Relaxed structures: Au(111) on Mg-ended KMgF3(001) (cubic perovskite structure)

The metal film is strained to fit the substrate, and the learned potential PET-MAD placed it. DFT then relaxed the substrate's upper half and the film's two nearest planes, with the rest of the film rigid.

The interface (52 Au, 54 F, 18 K and 18 Mg atoms), relaxed in r2SCAN+rVV10:
142
Lattice="-7.9243 0 0 -3.9621 -11.8864 0 0 0 31.2068" pbc="T T F"
F -9.905 -9.905 5.5
F -5.943 -9.905 5.5
F -5.943 -5.943 5.5
F -1.981 -5.943 5.5
F -5.943 -1.981 5.5
F -1.981 -1.981 5.5
K -7.924 -7.924 5.567
K -3.962 -7.924 5.567
K -7.924 -3.962 5.567
K -3.962 -3.962 5.567
K -3.962 0 5.567
K 0 0 5.567
Mg -9.905 -9.905 7.466
F -7.924 -9.905 7.494
Mg -5.943 -9.905 7.466
F -3.962 -9.905 7.494
F -9.905 -7.924 7.494
F -5.943 -7.924 7.494
F -7.924 -5.943 7.494
Mg -5.943 -5.943 7.466
F -3.962 -5.943 7.494
Mg -1.981 -5.943 7.466
F -5.943 -3.962 7.494
F -1.981 -3.962 7.494
F -7.924 -1.981 7.494
Mg -5.943 -1.981 7.466
F -3.962 -1.981 7.494
Mg -1.981 -1.981 7.466
F -5.943 0 7.494
F -1.981 0 7.494
F -9.905 -9.905 9.465
F -5.943 -9.905 9.465
K -7.924 -7.924 9.465
K -3.962 -7.924 9.465
F -5.943 -5.943 9.465
F -1.981 -5.943 9.465
K -7.924 -3.962 9.465
K -3.962 -3.962 9.465
F -5.943 -1.981 9.465
F -1.981 -1.981 9.465
K -3.962 0 9.465
K 0 0 9.465
Mg -9.906 -9.905 11.44
Mg -5.944 -9.907 11.441
Mg -5.944 -5.943 11.441
Mg -1.981 -5.944 11.44
Mg -5.944 -1.982 11.44
Mg -1.98 -1.98 11.441
F -7.925 -9.906 11.46
F -3.963 -9.907 11.461
F -9.906 -7.925 11.456
F -5.943 -7.925 11.466
F -7.924 -5.943 11.456
F -3.962 -5.944 11.462
F -5.942 -3.962 11.456
F -1.982 -3.962 11.464
F -7.924 -1.982 11.456
F -3.962 -1.981 11.466
F -5.943 -0.001 11.462
F -1.982 -0.001 11.455
F -9.905 -9.902 13.428
F -5.946 -9.922 13.431
F -9.896 -5.952 13.426
F -5.952 -5.931 13.43
F -5.956 -1.988 13.429
F -1.968 -1.968 13.431
K -7.924 -7.925 13.468
K -3.964 -7.924 13.468
K -7.925 -3.965 13.466
K -3.961 -3.964 13.467
K -3.964 -0.001 13.466
K 0 0.001 13.465
Mg -9.909 -9.908 15.372
Mg -5.945 -9.904 15.377
F -3.962 -9.918 15.449
F -5.944 -7.927 15.423
Mg -5.941 -5.945 15.376
F -3.96 -5.939 15.429
Mg -1.982 -5.943 15.371
F -1.973 -3.961 15.427
Mg -5.939 -1.979 15.372
F -3.963 -1.979 15.43
Mg -1.985 -1.985 15.376
F -5.943 -0.002 15.44
F -7.929 -9.909 15.454
F -9.912 -7.927 15.457
F -7.926 -5.943 15.462
F -5.942 -3.958 15.468
F -7.922 -1.975 15.476
F -1.986 -0.002 15.478
Au -6.164 -11.864 18.306
Au -11.34 -10.942 18.296
Au -8.599 -10.036 18.32
Au -3.111 -8.203 18.298
Au -8.299 -7.292 18.298
Au -2.832 -5.462 18.339
Au -8.019 -4.551 18.298
Au -5.27 -3.641 18.303
Au -2.526 -2.719 18.345
Au -7.705 -1.804 18.3
Au -4.958 -0.897 18.313
Au -5.856 -9.121 18.355
Au -5.569 -6.38 18.368
Au -7.783 -11.477 20.703
Au -5.035 -10.573 20.708
Au -10.223 -9.655 20.699
Au -7.484 -8.729 20.714
Au -4.723 -7.825 20.722
Au -9.918 -6.915 20.703
Au -7.194 -5.988 20.714
Au -4.443 -5.07 20.721
Au -1.694 -4.169 20.715
Au -6.886 -3.249 20.694
Au -4.147 -2.332 20.712
Au -1.389 -1.423 20.704
Au -6.574 -0.508 20.698
Au -9.399 -11.061 23.058
Au -6.657 -10.147 23.058
Au -3.913 -9.233 23.058
Au -9.095 -8.318 23.058
Au -6.352 -7.404 23.058
Au -3.609 -6.49 23.058
Au -8.79 -5.575 23.058
Au -6.047 -4.661 23.058
Au -3.304 -3.747 23.058
Au -8.485 -2.832 23.058
Au -5.742 -1.918 23.058
Au -2.999 -1.004 23.058
Au -0.256 -0.089 23.058
Au -5.945 -11.671 25.425
Au -11.127 -10.757 25.425
Au -8.384 -9.842 25.425
Au -5.641 -8.928 25.425
Au -2.898 -8.014 25.425
Au -8.079 -7.099 25.425
Au -5.336 -6.185 25.425
Au -2.593 -5.271 25.425
Au -7.774 -4.356 25.425
Au -5.031 -3.442 25.425
Au -2.288 -2.528 25.425
Au -7.469 -1.613 25.425
Au -4.726 -0.699 25.425

The strained film alone (52 Au atoms), relaxed in r2SCAN+rVV10:
52
Lattice="-7.9243 0 0 -3.9621 -11.8864 0 0 0 31.2068" pbc="T T F"
Au -6.164 -11.864 18.306
Au -11.34 -10.942 18.296
Au -8.599 -10.036 18.32
Au -3.111 -8.203 18.298
Au -8.299 -7.292 18.298
Au -2.832 -5.462 18.339
Au -8.019 -4.551 18.298
Au -5.27 -3.641 18.303
Au -2.526 -2.719 18.345
Au -7.705 -1.804 18.3
Au -4.958 -0.897 18.313
Au -5.856 -9.121 18.355
Au -5.569 -6.38 18.368
Au -7.783 -11.477 20.703
Au -5.035 -10.573 20.708
Au -10.223 -9.655 20.699
Au -7.484 -8.729 20.714
Au -4.723 -7.825 20.722
Au -9.918 -6.915 20.703
Au -7.194 -5.988 20.714
Au -4.443 -5.07 20.721
Au -1.694 -4.169 20.715
Au -6.886 -3.249 20.694
Au -4.147 -2.332 20.712
Au -1.389 -1.423 20.704
Au -6.574 -0.508 20.698
Au -9.399 -11.061 23.058
Au -6.657 -10.147 23.058
Au -3.913 -9.233 23.058
Au -9.095 -8.318 23.058
Au -6.352 -7.404 23.058
Au -3.609 -6.49 23.058
Au -8.79 -5.575 23.058
Au -6.047 -4.661 23.058
Au -3.304 -3.747 23.058
Au -8.485 -2.832 23.058
Au -5.742 -1.918 23.058
Au -2.999 -1.004 23.058
Au -0.256 -0.089 23.058
Au -5.945 -11.671 25.425
Au -11.127 -10.757 25.425
Au -8.384 -9.842 25.425
Au -5.641 -8.928 25.425
Au -2.898 -8.014 25.425
Au -8.079 -7.099 25.425
Au -5.336 -6.185 25.425
Au -2.593 -5.271 25.425
Au -7.774 -4.356 25.425
Au -5.031 -3.442 25.425
Au -2.288 -2.528 25.425
Au -7.469 -1.613 25.425
Au -4.726 -0.699 25.425

The substrate's slab alone (54 F, 18 K and 18 Mg atoms), relaxed in r2SCAN+rVV10:
90
Lattice="-7.9243 0 0 -3.9621 -11.8864 0 0 0 31.2068" pbc="T T F"
F -9.905 -9.905 5.5
F -5.943 -9.905 5.5
F -5.943 -5.943 5.5
F -1.981 -5.943 5.5
F -5.943 -1.981 5.5
F -1.981 -1.981 5.5
K -7.924 -7.924 5.567
K -3.962 -7.924 5.567
K -7.924 -3.962 5.567
K -3.962 -3.962 5.567
K -3.962 0 5.567
K 0 0 5.567
Mg -9.905 -9.905 7.466
F -7.924 -9.905 7.494
Mg -5.943 -9.905 7.466
F -3.962 -9.905 7.494
F -9.905 -7.924 7.494
F -5.943 -7.924 7.494
F -7.924 -5.943 7.494
Mg -5.943 -5.943 7.466
F -3.962 -5.943 7.494
Mg -1.981 -5.943 7.466
F -5.943 -3.962 7.494
F -1.981 -3.962 7.494
F -7.924 -1.981 7.494
Mg -5.943 -1.981 7.466
F -3.962 -1.981 7.494
Mg -1.981 -1.981 7.466
F -5.943 0 7.494
F -1.981 0 7.494
F -9.905 -9.905 9.465
F -5.943 -9.905 9.465
K -7.924 -7.924 9.465
K -3.962 -7.924 9.465
F -5.943 -5.943 9.465
F -1.981 -5.943 9.465
K -7.924 -3.962 9.465
K -3.962 -3.962 9.465
F -5.943 -1.981 9.465
F -1.981 -1.981 9.465
K -3.962 0 9.465
K 0 0 9.465
Mg -9.905 -9.905 11.44
Mg -5.943 -9.905 11.44
Mg -5.943 -5.943 11.44
Mg -1.981 -5.943 11.44
Mg -5.943 -1.981 11.44
Mg -1.981 -1.981 11.44
F -7.924 -9.905 11.456
F -3.962 -9.905 11.456
F -9.905 -7.924 11.456
F -5.943 -7.924 11.456
F -7.924 -5.943 11.456
F -3.962 -5.943 11.456
F -5.943 -3.962 11.456
F -1.981 -3.962 11.456
F -7.924 -1.981 11.456
F -3.962 -1.981 11.456
F -5.943 0 11.456
F -1.981 0 11.456
F -9.905 -9.905 13.423
F -5.943 -9.905 13.423
F -5.943 -5.943 13.423
F -1.981 -5.943 13.423
F -5.943 -1.981 13.423
F -1.981 -1.981 13.423
K -7.924 -7.925 13.481
K -3.962 -7.925 13.481
K -7.924 -3.962 13.481
K -3.962 -3.962 13.481
K -3.962 0 13.481
K 0 0 13.481
Mg -9.905 -9.906 15.359
Mg -5.943 -9.906 15.359
Mg -5.943 -5.944 15.359
Mg -1.981 -5.944 15.359
Mg -5.943 -1.981 15.359
Mg -1.981 -1.981 15.359
F -7.924 -9.906 15.472
F -3.962 -9.906 15.472
F -9.905 -7.925 15.472
F -5.943 -7.925 15.472
F -7.924 -5.944 15.472
F -3.962 -5.944 15.472
F -5.943 -3.962 15.472
F -1.981 -3.962 15.472
F -7.924 -1.981 15.472
F -3.962 -1.981 15.472
F -5.943 0 15.472
F -1.981 0 15.472

The strained film alone (52 Au atoms), relaxed in r2SCAN+rVV10:
52
Lattice="-7.9243 0 0 -3.9621 -11.8864 0 0 0 31.2068" pbc="T T F"
Au -6.196 -11.869 17.749
Au -11.377 -10.955 17.749
Au -8.634 -10.041 17.749
Au -5.892 -9.126 17.749
Au -3.149 -8.212 17.749
Au -8.33 -7.298 17.749
Au -5.587 -6.383 17.749
Au -2.844 -5.469 17.749
Au -8.025 -4.555 17.749
Au -5.282 -3.64 17.749
Au -2.539 -2.726 17.749
Au -7.72 -1.812 17.749
Au -4.977 -0.897 17.749
Au -7.857 -11.541 20.156
Au -5.113 -10.627 20.156
Au -10.295 -9.713 20.156
Au -7.552 -8.798 20.156
Au -4.809 -7.884 20.156
Au -9.99 -6.97 20.156
Au -7.247 -6.055 20.156
Au -4.504 -5.141 20.156
Au -1.761 -4.227 20.156
Au -6.942 -3.312 20.156
Au -4.199 -2.398 20.156
Au -1.456 -1.484 20.156
Au -6.637 -0.569 20.156
Au -9.534 -11.168 22.503
Au -6.791 -10.254 22.503
Au -4.048 -9.34 22.503
Au -9.229 -8.425 22.503
Au -6.486 -7.511 22.503
Au -3.743 -6.597 22.503
Au -8.924 -5.683 22.503
Au -6.181 -4.768 22.503
Au -3.438 -3.854 22.503
Au -8.619 -2.939 22.503
Au -5.876 -2.025 22.503
Au -3.133 -1.111 22.503
Au -0.39 -0.197 22.503
Au -6.079 -11.778 24.87
Au -11.261 -10.864 24.87
Au -8.518 -9.949 24.87
Au -5.775 -9.035 24.87
Au -3.032 -8.121 24.87
Au -8.213 -7.206 24.87
Au -5.47 -6.292 24.87
Au -2.727 -5.378 24.87
Au -7.908 -4.463 24.87
Au -5.165 -3.549 24.87
Au -2.422 -2.635 24.87
Au -7.603 -1.72 24.87
Au -4.86 -0.806 24.87
